Relaxed crystal structures

AgCd2GaSe4 (Cm), relaxed in r2SCAN+rVV10:
{"group": "Cm", "cell": {"a": 15.322, "b": 4.169, "c": 7.362, "beta": 115.85}, "sites": [["Ag", "2a", 0, 0, 0], ["Cd", "2a", 0.2301, 0, 0.8917], ["Cd", "2a", 0.7533, 0, 0.4414], ["Ga", "2a", 0.4923, 0, 0.4619], ["Se", "2a", 0.0377, 0, 0.6782], ["Se", "2a", 0.3154, 0, 0.3036], ["Se", "2a", 0.5635, 0, 0.2344], ["Se", "2a", 0.8103, 0, 0.8243]]}

Ag2CdSnSe2S2 (C2), relaxed in r2SCAN+rVV10:
{"group": "C2", "cell": {"a": 13.42, "b": 5.813, "c": 5.84, "beta": 115.35}, "sites": [["Ag", "4c", 0.2498, 0, 0.2867], ["Cd", "2a", 0, 0.5089, 0], ["Sn", "2b", 0, 0.0143, 0.5], ["Se", "4c", 0.1295, 0.7674, 0.867], ["S", "4c", 0.1168, 0.2491, 0.372]]}

CdSiN2 (Pna21), relaxed in r2SCAN+rVV10:
{"group": "Pna2_1", "cell": {"a": 5.364, "b": 6.702, "c": 5.239}, "sites": [["Cd", "4a", 0.0747, 0.1241, 0], ["Si", "4a", 0.063, 0.6248, 0.0035], ["N", "4a", 0.0378, 0.5804, 0.3305], ["N", "4a", 0.1239, 0.1694, 0.4269]]}

Hg2CdZnS4 (I-42m), relaxed in r2SCAN+rVV10:
{"group": "I-42m", "cell": {"a": 5.757, "c": 11.445}, "sites": [["Hg", "4d", 0, 0.5, 0.25], ["Cd", "2a", 0, 0, 0], ["Zn", "2b", 0, 0, 0.5], ["S", "8i", 0.2348, 0.2348, 0.3835]]}

AgCdInS3 (Cm), relaxed in r2SCAN+rVV10:
{"group": "Cm", "cell": {"a": 13.647, "b": 4.076, "c": 5.87, "beta": 115.59}, "sites": [["Ag", "2a", 0, 0, 0], ["Cd", "2a", 0.3358, 0, 0.3373], ["In", "2a", 0.6627, 0, 0.6511], ["S", "2a", 0.167, 0, 0.9073], ["S", "2a", 0.5004, 0, 0.2547], ["S", "2a", 0.829, 0, 0.5848]]}

AgCdInS3 (I-42d), relaxed in r2SCAN+rVV10:
{"group": "I-42d", "cell": {"a": 5.865, "c": 34.171}, "sites": [["Cd", "4a", 0, 0, 0], ["Cd", "4b", 0, 0, 0.5], ["Ag", "8c", 0, 0, 0.1674], ["In", "8c", 0, 0, 0.3345], ["S", "8d", 0.2553, 0.25, 0.125], ["S", "16e", 0.2565, 0.7583, 0.0425]]}

Ag2CdSnSe2S2 (Pc), relaxed in r2SCAN+rVV10:
{"group": "Pn", "cell": {"a": 8.333, "b": 7.215, "c": 6.867, "beta": 89.86}, "sites": [["Ag", "2a", 0.25, 0.3113, 0], ["Cd", "2a", 0.7561, 0.3289, -0.0309], ["Ag", "2a", -0.0006, 0.8556, -0.0476], ["Sn", "2a", 0.5071, 0.8208, -0.0254], ["S", "2a", 0.2493, 0.3316, 0.3622], ["Se", "2a", 0.7566, 0.343, 0.3546], ["Se", "2a", 0.0019, 0.8516, 0.3412], ["S", "2a", 0.5063, 0.8167, 0.3273]]}

Hg2CdZnS4 (I-4), relaxed in r2SCAN+rVV10:
{"group": "I-4", "cell": {"a": 5.751, "c": 11.464}, "sites": [["Hg", "2a", 0, 0, 0], ["Zn", "2b", 0, 0, 0.5], ["Hg", "2c", 0, 0.5, 0.25], ["Cd", "2d", 0, 0.5, 0.75], ["S", "8g", 0.2689, 0.2654, 0.1182]]}
